Relaxed structures from a DFT study of C in place of N at the 180° domain wall on (21-30) in wurtzite AlN

They can include metastable forms and reference structures, such as a clean host or a free molecule. Learned potentials proposed many of the starting structures, and made any amorphous part.

The defect with the wall at one place (Al108CN107, charge -1), relaxed in r2SCAN+rVV10:
216
Lattice="9.9454 0 0 0 8.2116 0 -0.0002 2.931 27.5021" pbc="T T T"
N 2.641 0.242 0.374
N 7.613 0.242 0.374
Al 4.555 0.255 0.38
Al 9.527 0.255 0.381
N 0.153 1.987 0.714
Al 2.068 1.973 0.717
N 5.126 1.986 0.714
Al 7.041 1.973 0.718
N 2.636 5.528 1.395
Al 4.556 5.532 1.406
N 7.608 5.528 1.396
Al 9.528 5.532 1.406
N 0.166 7.281 1.708
Al 2.052 7.275 1.701
N 5.139 7.281 1.709
Al 7.025 7.275 1.702
N 2.649 2.592 2.386
Al 4.54 2.59 2.385
N 7.621 2.592 2.387
Al 9.512 2.591 2.385
N 0.163 4.344 2.726
Al 2.054 4.348 2.722
N 5.136 4.343 2.726
Al 7.027 4.349 2.724
N 2.644 7.869 3.394
Al 4.54 7.871 3.406
N 7.616 7.869 3.397
Al 9.512 7.871 3.405
N 0.157 1.417 3.736
Al 2.055 1.415 3.743
N 5.13 1.417 3.737
Al 7.028 1.415 3.745
N 2.644 4.932 4.414
Al 4.54 4.932 4.425
N 7.616 4.932 4.417
Al 9.513 4.933 4.424
N 0.157 6.694 4.745
N 5.13 6.693 4.748
Al 2.056 6.694 4.752
Al 7.029 6.694 4.756
N 2.644 2.002 5.427
Al 4.541 2.001 5.437
N 7.616 2.002 5.43
Al 9.514 2.002 5.436
N 0.157 3.76 5.768
Al 2.055 3.76 5.775
N 5.13 3.76 5.769
Al 7.028 3.761 5.779
N 2.644 7.28 6.436
N 7.616 7.28 6.442
Al 9.513 7.281 6.447
Al 4.542 7.279 6.45
N 0.157 0.828 6.778
Al 2.055 0.827 6.788
N 5.13 0.826 6.781
Al 7.028 0.828 6.793
N 2.644 4.345 7.458
Al 4.543 4.345 7.473
N 7.617 4.346 7.464
Al 9.515 4.346 7.473
N 0.157 6.108 7.782
Al 2.053 6.107 7.796
N 5.133 6.106 7.791
Al 7.028 6.107 7.806
N 2.644 1.412 8.47
Al 4.542 1.413 8.484
N 7.617 1.412 8.476
Al 9.514 1.416 8.482
N 0.153 3.172 8.815
Al 2.048 3.168 8.819
N 5.135 3.17 8.813
Al 7.033 3.171 8.832
N 2.655 6.699 9.468
Al 4.541 6.691 9.499
N 7.62 6.693 9.49
Al 9.515 6.689 9.493
N 0.161 8.444 9.813
Al 2.051 8.444 9.835
N 5.138 8.446 9.824
Al 7.028 8.449 9.846
N 2.654 3.754 10.496
Al 4.534 3.763 10.521
N 7.625 3.761 10.52
Al 9.519 3.772 10.544
N 0.173 5.519 10.785
Al 2.08 5.51 10.806
N 5.109 5.508 10.814
Al 7.032 5.512 10.837
N 2.648 9.042 11.489
Al 4.557 9.062 11.508
N 7.606 9.054 11.506
Al 9.526 9.065 11.498
N 0.178 2.561 11.82
Al 2.078 2.56 11.836
N 5.114 2.584 11.838
Al 7.03 2.574 11.863
Al 0.268 6.113 12.6
N 2.21 6.115 12.562
Al 5.19 6.114 12.612
N 7.089 6.115 12.6
Al 2.741 7.838 12.939
Al 7.721 7.821 12.943
N 4.652 7.862 12.944
N 9.636 7.865 12.915
N 2.214 3.136 13.606
Al 0.264 3.165 13.627
Al 5.186 3.182 13.634
N 7.09 3.166 13.634
Al 2.688 4.919 13.929
N 4.6 4.931 13.942
Al 7.74 4.92 13.928
C 9.638 4.923 13.933
Al 0.259 8.421 14.611
N 2.155 8.435 14.619
Al 5.248 8.449 14.613
N 7.136 8.446 14.618
Al 7.73 1.999 14.939
Al 2.75 1.981 14.95
N 4.639 1.982 14.972
N 9.62 1.955 14.961
Al 0.267 5.51 15.633
Al 5.214 5.516 15.63
N 7.095 5.519 15.647
N 2.186 5.521 15.664
Al 2.751 7.272 15.975
N 4.646 7.285 15.978
Al 7.726 7.261 15.968
N 9.62 7.283 16.005
Al 0.256 2.585 16.637
Al 5.243 2.58 16.648
N 2.158 2.578 16.653
N 7.139 2.58 16.653
Al 2.749 4.338 16.988
N 4.645 4.333 17
Al 7.725 4.349 16.972
N 9.62 4.337 17.026
Al 0.265 7.868 17.669
N 2.165 7.866 17.679
Al 5.24 7.862 17.66
N 7.135 7.864 17.674
Al 2.75 9.624 18
N 4.65 9.621 18.014
Al 7.729 9.623 17.997
N 9.624 9.627 18.019
Al 0.266 4.929 18.687
N 2.165 4.929 18.697
Al 5.241 4.928 18.675
N 7.136 4.93 18.689
Al 2.753 6.689 19.016
N 4.651 6.688 19.026
Al 7.727 6.689 19.014
N 9.624 6.691 19.036
Al 0.267 10.213 19.696
N 2.166 10.211 19.707
Al 5.241 10.209 19.694
N 7.138 10.21 19.704
Al 2.755 3.758 20.035
N 4.653 3.756 20.044
Al 7.728 3.758 20.03
N 9.624 3.757 20.055
Al 0.269 7.278 20.713
N 2.167 7.278 20.722
Al 5.241 7.276 20.708
N 7.138 7.277 20.72
Al 2.755 9.037 21.049
Al 7.728 9.037 21.047
N 4.653 9.036 21.059
N 9.626 9.038 21.062
Al 0.269 4.345 21.732
N 2.167 4.345 21.738
Al 5.242 4.344 21.725
N 7.139 4.345 21.734
Al 2.756 6.104 22.065
N 4.653 6.103 22.072
Al 7.728 6.104 22.064
N 9.626 6.104 22.076
Al 0.268 9.624 22.746
Al 5.241 9.623 22.744
N 2.167 9.624 22.752
N 7.14 9.624 22.751
Al 2.757 3.172 23.079
N 4.654 3.172 23.088
Al 7.729 3.173 23.077
N 9.626 3.172 23.092
Al 0.269 6.691 23.759
N 2.167 6.689 23.765
Al 5.242 6.691 23.756
N 7.139 6.689 23.764
Al 2.757 8.447 24.094
N 4.654 8.448 24.105
Al 7.73 8.447 24.094
N 9.626 8.449 24.106
Al 0.27 3.757 24.78
N 2.162 3.762 24.777
Al 5.243 3.757 24.778
N 7.134 3.762 24.776
Al 2.758 5.515 25.117
N 4.649 5.513 25.115
Al 7.731 5.515 25.116
N 9.621 5.514 25.117
Al 0.272 9.043 25.8
N 2.159 9.036 25.793
Al 5.245 9.042 25.798
N 7.132 9.036 25.793
Al 2.742 10.785 26.096
N 4.662 10.788 26.107
Al 7.714 10.785 26.096
N 9.634 10.788 26.108
Al 0.256 6.133 26.785
N 2.171 6.119 26.788
Al 5.229 6.133 26.784
N 7.144 6.119 26.788
Al 2.743 7.851 27.12
N 4.657 7.863 27.128
Al 7.715 7.851 27.121
N 9.629 7.863 27.128

The defect with the wall at one place (Al108CN107, charge -1), relaxed in r2SCAN+rVV10:
216
Lattice="9.9454 0 0 0 8.2116 0 -0.0002 2.931 27.5021" pbc="T T T"
N 2.64 0.242 0.374
N 7.612 0.242 0.374
Al 4.555 0.255 0.381
Al 9.526 0.255 0.381
N 0.152 1.987 0.714
Al 2.067 1.972 0.718
N 5.125 1.987 0.714
Al 7.04 1.973 0.718
N 2.634 5.528 1.395
Al 4.554 5.532 1.406
N 7.607 5.528 1.395
Al 9.527 5.532 1.405
N 0.164 7.281 1.708
Al 2.051 7.274 1.702
N 5.137 7.281 1.71
Al 7.023 7.274 1.702
N 2.647 2.592 2.387
Al 4.537 2.59 2.385
N 7.619 2.592 2.387
Al 9.51 2.591 2.384
N 0.16 4.344 2.725
Al 2.052 4.348 2.722
N 5.133 4.343 2.726
Al 7.025 4.348 2.723
N 2.641 7.869 3.396
Al 4.537 7.87 3.407
N 7.613 7.869 3.396
Al 9.51 7.871 3.404
N 0.155 1.417 3.736
Al 2.052 1.414 3.744
N 5.127 1.417 3.738
Al 7.025 1.415 3.744
N 2.64 4.933 4.413
Al 4.537 4.933 4.424
N 7.613 4.933 4.414
Al 9.51 4.934 4.422
N 0.154 6.694 4.745
Al 2.053 6.694 4.754
N 5.126 6.693 4.75
Al 7.025 6.694 4.755
N 2.64 2.001 5.428
Al 4.538 2.001 5.438
N 7.612 2.002 5.429
Al 9.51 2.002 5.435
N 0.153 3.76 5.764
Al 2.05 3.76 5.773
N 5.126 3.76 5.768
Al 7.024 3.761 5.776
N 2.64 7.28 6.439
N 7.611 7.281 6.439
Al 9.509 7.282 6.445
Al 4.537 7.279 6.453
N 0.153 0.829 6.777
Al 2.05 0.827 6.79
N 5.125 0.827 6.784
Al 7.023 0.828 6.792
N 2.64 4.345 7.456
Al 4.537 4.345 7.471
N 7.611 4.347 7.459
Al 9.509 4.347 7.468
N 0.153 6.107 7.779
Al 2.05 6.105 7.801
N 5.125 6.104 7.795
Al 7.021 6.107 7.804
N 2.64 1.414 8.473
Al 4.539 1.413 8.49
N 7.612 1.416 8.475
Al 9.511 1.418 8.483
N 0.15 3.176 8.808
Al 2.046 3.174 8.819
N 5.128 3.173 8.813
Al 7.026 3.176 8.827
N 2.643 6.688 9.479
Al 4.537 6.689 9.502
N 7.607 6.692 9.481
Al 9.505 6.694 9.481
N 0.151 8.447 9.813
Al 2.048 8.442 9.83
N 5.128 8.447 9.83
Al 7.023 8.45 9.838
N 2.646 3.762 10.497
Al 4.534 3.759 10.522
N 7.617 3.763 10.51
Al 9.515 3.765 10.532
N 0.158 5.528 10.802
Al 2.041 5.517 10.85
N 5.126 5.513 10.846
Al 7.019 5.521 10.861
N 2.657 9.021 11.508
Al 4.537 9.036 11.542
N 7.615 9.045 11.521
Al 9.507 9.047 11.525
N 0.171 2.557 11.808
Al 2.078 2.558 11.825
N 5.108 2.575 11.836
Al 7.029 2.582 11.851
N 2.636 6.125 12.502
Al 4.539 6.12 12.541
N 7.589 6.13 12.506
Al 9.537 6.137 12.514
N 0.152 7.891 12.842
Al 2.057 7.848 12.853
Al 7.038 7.847 12.859
N 5.119 7.861 12.869
N 2.215 3.114 13.596
Al 0.275 3.154 13.615
Al 5.19 3.191 13.628
N 7.1 3.17 13.626
C 9.722 4.921 13.943
Al 2.617 4.904 13.952
N 4.594 4.911 13.967
Al 7.779 4.894 13.96
Al 0.246 8.428 14.647
N 2.173 8.433 14.642
N 7.147 8.452 14.641
Al 5.231 8.455 14.651
Al 2.76 1.97 14.944
Al 7.734 1.993 14.934
N 4.645 1.986 14.97
N 9.618 1.959 14.959
Al 0.283 5.514 15.649
Al 5.222 5.51 15.617
N 7.107 5.517 15.639
N 2.19 5.524 15.686
Al 2.761 7.271 15.975
N 4.651 7.275 15.984
Al 7.731 7.263 15.961
N 9.619 7.28 16.013
Al 0.263 2.59 16.637
N 2.165 2.579 16.649
Al 5.249 2.583 16.649
N 7.145 2.582 16.65
Al 2.762 4.336 16.995
N 4.657 4.334 17.002
Al 7.731 4.348 16.976
N 9.624 4.338 17.032
Al 0.272 7.868 17.675
N 2.17 7.865 17.682
Al 5.247 7.859 17.664
N 7.141 7.861 17.673
Al 2.755 9.624 17.998
N 4.655 9.62 18.012
Al 7.733 9.622 17.994
N 9.629 9.627 18.017
Al 0.272 4.928 18.691
N 2.171 4.927 18.701
Al 5.247 4.928 18.677
N 7.141 4.931 18.69
Al 2.757 6.688 19.018
N 4.655 6.687 19.029
Al 7.732 6.689 19.015
N 9.63 6.691 19.039
Al 0.271 10.213 19.696
N 2.17 10.21 19.707
Al 5.245 10.208 19.693
N 7.143 10.209 19.703
Al 2.76 3.756 20.038
N 4.657 3.755 20.045
Al 7.732 3.757 20.03
N 9.628 3.756 20.057
Al 0.273 7.278 20.716
N 2.171 7.277 20.724
Al 5.245 7.276 20.71
N 7.142 7.277 20.721
Al 2.759 9.036 21.049
Al 7.732 9.037 21.047
N 4.657 9.035 21.059
N 9.629 9.037 21.062
Al 0.272 4.344 21.733
N 2.17 4.344 21.739
Al 5.245 4.343 21.727
N 7.142 4.344 21.735
Al 2.759 6.103 22.067
N 4.656 6.102 22.073
Al 7.731 6.103 22.064
N 9.628 6.104 22.078
Al 0.27 9.624 22.747
Al 5.243 9.622 22.744
N 2.17 9.623 22.752
N 7.142 9.623 22.751
Al 2.76 3.171 23.08
N 4.656 3.171 23.088
Al 7.731 3.172 23.078
N 9.628 3.172 23.093
Al 0.271 6.691 23.76
N 2.169 6.688 23.766
Al 5.244 6.69 23.757
N 7.141 6.688 23.765
Al 2.759 8.446 24.095
N 4.655 8.448 24.105
Al 7.731 8.446 24.093
N 9.628 8.449 24.106
Al 0.271 3.757 24.781
N 2.163 3.761 24.778
Al 5.244 3.756 24.779
N 7.135 3.761 24.776
Al 2.759 5.514 25.117
N 4.649 5.513 25.116
Al 7.731 5.515 25.117
N 9.622 5.513 25.117
Al 0.273 9.043 25.8
N 2.159 9.036 25.793
Al 5.245 9.042 25.799
N 7.132 9.036 25.792
Al 2.742 10.785 26.097
N 4.662 10.788 26.107
Al 7.715 10.785 26.096
N 9.635 10.788 26.108
Al 0.256 6.133 26.785
N 2.171 6.119 26.789
Al 5.229 6.133 26.784
N 7.144 6.119 26.788
Al 2.742 7.85 27.121
N 4.657 7.863 27.128
Al 7.714 7.85 27.12
N 9.629 7.863 27.128

The defect with the wall at one place (Al108CN107, charge -1), relaxed in r2SCAN+rVV10:
216
Lattice="9.9454 0 0 0 8.2116 0 -0.0002 2.931 27.5021" pbc="T T T"
N 2.643 0.242 0.375
N 7.616 0.242 0.375
Al 4.558 0.255 0.382
Al 9.53 0.255 0.382
N 0.156 1.987 0.715
Al 2.071 1.972 0.718
N 5.128 1.987 0.715
Al 7.043 1.973 0.718
N 2.637 5.528 1.396
Al 4.557 5.532 1.407
N 7.61 5.529 1.395
Al 9.53 5.532 1.406
N 0.167 7.281 1.709
Al 2.054 7.274 1.703
N 5.14 7.281 1.71
Al 7.026 7.274 1.702
N 2.65 2.592 2.388
Al 4.54 2.591 2.385
N 7.622 2.592 2.386
Al 9.513 2.591 2.385
N 0.163 4.344 2.726
Al 2.055 4.348 2.724
N 5.136 4.344 2.727
Al 7.027 4.348 2.723
N 2.643 7.869 3.397
Al 4.54 7.871 3.408
N 7.616 7.869 3.396
Al 9.512 7.871 3.406
N 0.157 1.417 3.736
Al 2.055 1.415 3.745
N 5.13 1.417 3.738
Al 7.027 1.415 3.744
N 2.643 4.933 4.416
Al 4.539 4.933 4.425
N 7.615 4.933 4.414
Al 9.512 4.933 4.424
N 0.156 6.694 4.746
Al 2.055 6.694 4.757
N 5.128 6.693 4.75
Al 7.027 6.694 4.754
N 2.642 2.002 5.43
Al 4.539 2.001 5.438
N 7.614 2.002 5.428
Al 9.512 2.002 5.435
N 0.155 3.76 5.767
Al 2.053 3.761 5.777
N 5.128 3.76 5.768
Al 7.026 3.761 5.775
N 2.641 7.28 6.443
N 7.613 7.281 6.438
Al 9.511 7.281 6.447
Al 4.538 7.279 6.453
N 0.154 0.829 6.777
Al 2.052 0.828 6.792
N 5.127 0.827 6.781
Al 7.025 0.828 6.789
N 2.641 4.346 7.461
Al 4.538 4.346 7.471
N 7.613 4.346 7.458
Al 9.512 4.347 7.47
N 0.155 6.107 7.783
Al 2.052 6.106 7.809
N 5.126 6.105 7.795
Al 7.023 6.106 7.801
N 2.641 1.415 8.474
Al 4.538 1.413 8.486
N 7.613 1.414 8.47
Al 9.511 1.417 8.482
N 0.153 3.174 8.811
Al 2.049 3.174 8.828
N 5.128 3.171 8.812
Al 7.028 3.174 8.826
N 2.643 6.693 9.49
Al 4.537 6.69 9.504
N 7.612 6.693 9.477
Al 9.512 6.693 9.488
Al 7.023 8.449 9.831
N 0.155 8.45 9.813
Al 2.05 8.452 9.838
N 5.127 8.45 9.827
N 2.639 3.756 10.508
Al 4.534 3.759 10.516
N 7.617 3.757 10.507
Al 9.519 3.767 10.527
N 0.159 5.53 10.813
N 5.126 5.514 10.839
Al 7.02 5.517 10.843
Al 2.051 5.518 10.864
N 2.648 9.038 11.52
Al 4.534 9.036 11.537
N 7.617 9.038 11.508
Al 9.512 9.035 11.522
N 0.162 2.561 11.842
N 5.131 2.578 11.849
Al 2.051 2.584 11.886
Al 7.018 2.575 11.867
N 2.679 6.101 12.542
N 7.598 6.126 12.504
Al 9.502 6.117 12.543
Al 4.56 6.1 12.566
N 0.151 7.877 12.84
Al 7.037 7.855 12.845
Al 2.068 7.84 12.851
N 5.119 7.864 12.858
N 7.568 3.126 13.542
N 2.681 3.185 13.536
Al 4.591 3.208 13.544
Al 9.51 3.169 13.539
C 0.067 4.929 13.903
Al 2.006 4.909 13.877
N 5.19 4.929 13.876
Al 7.166 4.917 13.889
Al 0.253 8.434 14.64
N 2.175 8.445 14.635
N 7.141 8.424 14.639
Al 5.231 8.455 14.641
Al 7.71 1.944 14.978
N 9.614 1.94 14.987
Al 2.751 1.971 14.963
N 4.67 1.978 14.982
Al 5.243 5.519 15.649
Al 0.251 5.523 15.681
N 2.204 5.527 15.682
N 7.151 5.522 15.687
Al 2.765 7.264 15.962
N 4.654 7.274 15.978
Al 7.747 7.261 15.971
N 9.626 7.289 16.015
Al 0.271 2.589 16.629
N 2.168 2.585 16.649
Al 5.253 2.584 16.643
N 7.142 2.581 16.661
Al 2.766 4.345 16.98
N 4.66 4.334 16.998
Al 7.745 4.339 16.989
N 9.629 4.331 17.041
Al 0.281 7.875 17.677
N 2.179 7.869 17.676
Al 5.25 7.864 17.662
N 7.145 7.865 17.677
Al 2.76 9.626 17.998
N 4.659 9.623 18.012
Al 7.741 9.621 18.005
N 9.636 9.631 18.021
Al 0.282 4.928 18.697
N 2.179 4.928 18.698
Al 5.252 4.927 18.678
N 7.146 4.928 18.698
Al 2.763 6.69 19.013
N 4.662 6.688 19.026
Al 7.737 6.689 19.016
N 9.636 6.691 19.038
Al 0.278 10.215 19.698
N 2.176 10.212 19.706
Al 5.25 10.209 19.694
N 7.148 10.21 19.708
Al 2.766 3.758 20.036
N 4.663 3.756 20.045
Al 7.738 3.758 20.037
N 9.634 3.757 20.061
Al 0.278 7.279 20.716
N 2.177 7.278 20.721
Al 5.25 7.276 20.709
N 7.148 7.277 20.722
Al 2.764 9.037 21.048
N 4.662 9.036 21.059
Al 7.737 9.036 21.05
N 9.635 9.038 21.064
Al 0.278 4.345 21.736
N 2.176 4.345 21.739
Al 5.25 4.344 21.727
N 7.147 4.345 21.739
Al 2.764 6.104 22.066
N 4.661 6.103 22.073
Al 7.736 6.104 22.066
N 9.634 6.104 22.078
Al 0.275 9.624 22.748
Al 5.248 9.623 22.745
N 2.175 9.624 22.752
N 7.147 9.624 22.753
Al 2.764 3.172 23.08
N 4.661 3.172 23.089
Al 7.736 3.172 23.081
N 9.633 3.172 23.094
Al 0.276 6.692 23.761
N 2.174 6.689 23.766
Al 5.248 6.691 23.758
N 7.146 6.689 23.766
Al 2.763 8.447 24.095
N 4.66 8.448 24.105
Al 7.736 8.446 24.095
N 9.632 8.449 24.108
Al 0.276 3.757 24.783
N 2.167 3.762 24.778
Al 5.248 3.757 24.78
N 7.139 3.762 24.778
Al 2.763 5.515 25.118
N 4.654 5.514 25.116
Al 7.736 5.515 25.118
N 9.626 5.514 25.118
Al 0.277 9.043 25.801
N 2.163 9.036 25.793
Al 5.249 9.043 25.8
N 7.136 9.036 25.793
Al 2.746 10.785 26.097
N 4.666 10.789 26.108
Al 7.719 10.785 26.097
N 9.639 10.788 26.11
Al 0.26 6.133 26.786
N 2.175 6.119 26.789
Al 5.232 6.133 26.785
N 7.147 6.119 26.789
Al 2.746 7.851 27.122
N 4.66 7.864 27.129
Al 7.718 7.851 27.121
N 9.633 7.864 27.129

The defect with the wall at one place (Al108CN107, charge -1), relaxed in r2SCAN+rVV10:
216
Lattice="9.9454 0 0 0 8.2116 0 -0.0002 2.931 27.5021" pbc="T T T"
N 2.643 0.242 0.375
N 7.615 0.242 0.374
Al 4.558 0.255 0.382
Al 9.53 0.255 0.382
N 0.156 1.987 0.715
Al 2.071 1.972 0.719
N 5.128 1.987 0.715
Al 7.043 1.973 0.718
N 2.637 5.528 1.396
Al 4.557 5.532 1.407
N 7.609 5.528 1.395
Al 9.53 5.532 1.407
N 0.167 7.281 1.709
Al 2.054 7.274 1.703
N 5.14 7.281 1.71
Al 7.026 7.274 1.702
N 2.65 2.592 2.388
Al 4.54 2.59 2.386
N 7.622 2.592 2.387
Al 9.513 2.591 2.385
N 0.163 4.344 2.726
Al 2.055 4.348 2.724
N 5.136 4.343 2.727
Al 7.027 4.348 2.723
N 2.643 7.868 3.397
Al 4.54 7.87 3.407
N 7.616 7.869 3.395
Al 9.513 7.871 3.405
N 0.157 1.417 3.737
Al 2.055 1.414 3.745
N 5.13 1.417 3.738
Al 7.027 1.414 3.744
N 2.643 4.932 4.416
Al 4.539 4.932 4.425
N 7.616 4.932 4.414
Al 9.512 4.933 4.424
N 0.156 6.693 4.746
N 5.128 6.692 4.749
Al 2.055 6.693 4.757
Al 7.027 6.693 4.753
N 2.642 2.001 5.43
Al 4.54 2.001 5.438
N 7.615 2.001 5.428
Al 9.512 2.002 5.436
N 0.156 3.759 5.767
Al 2.053 3.76 5.778
N 5.128 3.759 5.769
Al 7.026 3.76 5.776
N 2.641 7.28 6.442
N 7.614 7.28 6.437
Al 9.512 7.281 6.446
Al 4.538 7.279 6.452
N 0.155 0.828 6.778
Al 2.053 0.827 6.793
N 5.128 0.826 6.782
Al 7.025 0.827 6.79
N 2.641 4.345 7.462
Al 4.538 4.345 7.472
N 7.614 4.345 7.458
Al 9.512 4.346 7.47
N 0.156 6.106 7.78
Al 2.052 6.106 7.808
N 5.126 6.104 7.793
Al 7.024 6.105 7.799
N 2.642 1.414 8.475
Al 4.539 1.413 8.487
N 7.613 1.414 8.471
Al 9.512 1.416 8.483
N 0.153 3.174 8.812
Al 2.05 3.173 8.83
N 5.129 3.171 8.814
Al 7.028 3.173 8.827
N 2.643 6.692 9.487
Al 4.537 6.689 9.501
N 7.613 6.692 9.473
Al 9.512 6.692 9.484
N 0.156 8.448 9.812
Al 2.052 8.45 9.842
N 5.128 8.448 9.827
Al 7.026 8.447 9.834
N 2.641 3.758 10.511
Al 4.537 3.757 10.521
N 7.617 3.759 10.508
Al 9.521 3.765 10.532
N 0.16 5.531 10.809
N 5.127 5.515 10.835
Al 7.02 5.52 10.841
Al 2.053 5.522 10.864
N 2.646 9.031 11.524
Al 4.538 9.035 11.533
N 7.613 9.032 11.511
Al 9.514 9.036 11.517
N 0.161 2.561 11.844
Al 2.053 2.581 11.881
N 5.127 2.579 11.858
Al 7.021 2.574 11.863
N 2.678 6.104 12.541
N 7.594 6.132 12.499
Al 9.502 6.111 12.533
Al 4.566 6.091 12.562
Al 2.053 7.846 12.889
N 0.165 7.88 12.858
N 5.135 7.866 12.882
Al 7.023 7.862 12.881
N 7.599 3.112 13.551
Al 9.502 3.146 13.571
N 2.68 3.164 13.564
Al 4.564 3.186 13.576
C 0.057 4.924 13.895
Al 2.003 4.915 13.868
N 5.187 4.917 13.869
Al 7.179 4.917 13.88
N 7.615 8.438 14.562
Al 9.539 8.443 14.556
N 2.643 8.457 14.562
Al 4.554 8.475 14.556
N 0.157 1.953 14.912
Al 2.068 1.984 14.885
N 5.13 1.988 14.91
Al 7.044 1.96 14.892
Al 5.246 5.522 15.637
Al 0.249 5.528 15.672
N 2.196 5.522 15.677
N 7.147 5.515 15.68
Al 2.749 7.243 15.994
Al 7.73 7.24 16.003
N 4.669 7.261 15.993
N 9.634 7.275 16.034
Al 0.256 2.597 16.671
N 2.18 2.592 16.677
Al 5.236 2.594 16.678
N 7.157 2.585 16.678
Al 2.767 4.341 16.975
N 4.658 4.341 16.994
Al 7.747 4.334 16.984
N 9.626 4.337 17.04
Al 0.282 7.874 17.672
N 2.174 7.872 17.68
Al 5.251 7.864 17.654
N 7.139 7.868 17.682
Al 2.762 9.629 17.995
N 4.655 9.619 18.015
Al 7.741 9.623 17.999
N 9.63 9.626 18.025
Al 0.282 4.934 18.697
N 2.179 4.932 18.696
Al 5.251 4.933 18.676
N 7.146 4.931 18.694
Al 2.764 6.691 19.018
N 4.661 6.692 19.027
Al 7.737 6.689 19.02
N 9.635 6.695 19.04
Al 0.278 10.214 19.703
N 2.176 10.211 19.708
Al 5.251 10.209 19.696
N 7.147 10.209 19.708
Al 2.764 3.759 20.033
N 4.662 3.757 20.042
Al 7.736 3.759 20.033
N 9.634 3.759 20.058
Al 0.278 7.28 20.717
N 2.176 7.279 20.723
Al 5.25 7.278 20.709
N 7.147 7.279 20.723
Al 2.763 9.038 21.05
N 4.661 9.037 21.06
Al 7.736 9.038 21.051
N 9.634 9.039 21.065
Al 0.277 4.346 21.735
N 2.175 4.346 21.738
Al 5.249 4.344 21.726
N 7.146 4.345 21.737
Al 2.763 6.105 22.066
N 4.661 6.104 22.073
Al 7.735 6.104 22.067
N 9.633 6.105 22.079
Al 0.275 9.625 22.75
Al 5.248 9.623 22.746
N 2.174 9.625 22.754
N 7.146 9.624 22.753
Al 2.764 3.173 23.08
N 4.66 3.173 23.088
Al 7.736 3.173 23.08
N 9.632 3.173 23.094
Al 0.275 6.692 23.762
N 2.173 6.689 23.766
Al 5.248 6.691 23.758
N 7.145 6.689 23.766
Al 2.763 8.447 24.096
N 4.659 8.449 24.106
Al 7.735 8.447 24.096
N 9.632 8.449 24.108
Al 0.276 3.758 24.783
N 2.167 3.762 24.778
Al 5.248 3.757 24.779
N 7.139 3.762 24.777
Al 2.763 5.515 25.118
N 4.653 5.514 25.116
Al 7.735 5.515 25.118
N 9.626 5.514 25.118
Al 0.276 9.043 25.802
N 2.163 9.036 25.794
Al 5.249 9.043 25.8
N 7.135 9.036 25.794
Al 2.746 10.785 26.097
N 4.666 10.789 26.108
Al 7.718 10.785 26.097
N 9.638 10.789 26.109
Al 0.26 6.134 26.786
N 2.175 6.119 26.789
Al 5.232 6.133 26.785
N 7.147 6.119 26.789
Al 2.745 7.851 27.122
N 4.66 7.864 27.129
Al 7.718 7.851 27.122
N 9.632 7.864 27.129
